Relaxed point defects in SrRh2B2 (Fddd)

Each is one defect in a periodic cell, named by the atoms that it adds and removes. Nearby atoms may have rearranged, and its site needn't be the most stable one. Unless it was free, the lattice is the bulk crystal's, which may come from another functional.

One interstitial Br atom (B32BrRh32Sr16), relaxed in r2SCAN with the lattice free:
81
Lattice="-6.0341 9.4234 -0.0006 -0.0173 -18.8578 0.0015 12.0765 -9.4182 10.7732" pbc="T T T"
Rh -0.778 -5.896 0.04
Rh -0.787 -15.325 0.06
Rh -3.796 -1.185 0.062
B -1.871 -9.706 1.181
B 0.312 -2.091 1.183
Sr 0.681 -17.643 1.346
B 0.729 -14.586 1.347
Sr -2.257 -13.004 1.35
Sr 0.755 -8.235 1.345
B -2.274 -6.642 1.346
B 0.718 -5.153 1.346
Sr -2.313 -3.56 1.344
B -2.286 2.793 1.346
B 0.773 -11.36 1.366
B -2.331 -0.434 1.365
Br 2.224 -20.032 2.192
Rh 2.238 -15.342 2.638
Rh -0.702 -10.608 2.645
Rh 2.239 -5.876 2.638
Rh -0.856 -1.186 2.644
Rh 0.743 -12.988 2.755
Rh -2.271 -8.255 2.769
Rh 0.714 -3.541 2.77
Rh -2.3 1.194 2.754
B 2.244 -13.726 4.038
Sr 2.239 -10.609 4.033
B 2.233 -7.491 4.038
Sr -0.779 -5.898 3.989
Sr -0.77 3.532 4.043
B 2.229 -16.933 4.059
B -0.74 -12.244 4.062
B -0.769 -8.987 4.067
B 2.249 -4.285 4.059
B -0.79 -2.807 4.067
B -0.817 0.45 4.061
Sr 2.249 -1.181 4.807
Rh 3.74 -12.983 5.33
Rh 0.737 -8.235 5.33
Rh 3.792 -3.561 5.343
Rh 0.704 1.201 5.342
Rh 5.282 -20.042 5.447
Rh 2.238 -15.33 5.446
Rh 5.23 -10.599 5.446
Rh 2.24 -5.888 5.446
Sr 6.766 -22.407 6.738
B 6.791 -19.277 6.702
B 6.762 -16.054 6.731
B 3.749 -14.588 6.731
B 3.721 -11.365 6.701
Sr 3.746 -8.233 6.737
B 6.787 -6.619 6.741
B 3.742 -5.165 6.742
Sr 3.784 -17.625 6.777
Sr 6.728 -13.017 6.776
B 6.656 -9.836 6.84
B 3.874 -1.948 6.84
Rh 8.273 -20.032 7.953
Rh 5.256 -15.321 8.035
Rh 8.282 -10.603 8.045
Rh 5.265 -5.892 8.015
Rh 6.772 -17.661 8.126
Rh 3.74 -12.981 8.125
Rh 6.787 -8.233 8.146
Rh 3.743 -3.55 8.146
B 8.255 -21.682 9.362
B 8.292 -18.381 9.362
B 5.263 -16.932 9.435
Sr 8.256 -15.301 9.427
B 5.248 -13.708 9.435
B 8.256 -12.215 9.426
Sr 5.275 -10.636 9.379
B 8.307 -8.992 9.426
B 5.296 -7.494 9.415
Sr 8.306 -5.906 9.427
B 5.234 -4.288 9.415
Sr 5.254 -1.148 9.38
Rh 8.277 -20.032 10.602
Rh 9.817 -17.644 10.665
Rh 6.763 -12.966 10.721
Rh 9.799 -8.24 10.721
Rh 6.747 -3.562 10.665
